Relaxed surfaces of O4MnNa6 (P63mc)

Miller indices refer to the conventional cell with roughly a = 7.6 Å, c = 5.9 Å. A slab's termination, or an adsorbate's site, needn't be the most stable one. Unless it was free, the lattice is the bulk crystal's, which may come from another functional.

A (10-10) slab (4 Mn, 24 Na and 16 O atoms), relaxed in r2SCAN:
44
Lattice="5.8598 0 0 0 7.6212 0 0 0 27.0084" pbc="T T F"
Na 0.953 0 7.362
Na 3.461 2.139 7.843
Na 3.461 5.482 7.843
Na 0.536 3.811 8.337
O 5.558 1.666 8.482
O 5.558 5.955 8.482
O 2.89 0 8.738
Mn 4.805 0 9.205
O 2.706 3.811 9.325
Na 1.47 1.424 9.931
Na 1.47 6.198 9.931
Na 4.454 2.445 10.497
Na 4.454 5.176 10.497
O 5.592 0 11.028
Mn 1.964 3.811 11.211
O 0.028 3.811 11.661
Na 3.389 0 11.796
O 2.679 2.12 12.162
O 2.679 5.502 12.162
Na 0.391 1.632 12.584
Na 0.391 5.989 12.584
Na 4.135 3.811 13.107
Na 1.205 3.811 13.901
Na 3.321 1.632 14.424
Na 3.321 5.989 14.424
O 5.609 2.12 14.846
O 5.609 5.502 14.846
Na 0.459 0 15.212
O 2.958 3.811 15.347
Mn 4.894 3.811 15.798
O 2.663 0 15.981
Na 1.525 2.445 16.511
Na 1.525 5.176 16.511
Na 4.401 1.424 17.077
Na 4.401 6.198 17.077
O 5.636 3.811 17.683
Mn 1.876 0 17.803
O 5.82 0 18.27
O 2.628 1.666 18.526
O 2.628 5.955 18.526
Na 3.466 3.811 18.671
Na 0.531 2.139 19.166
Na 0.531 5.482 19.166
Na 3.883 0 19.646
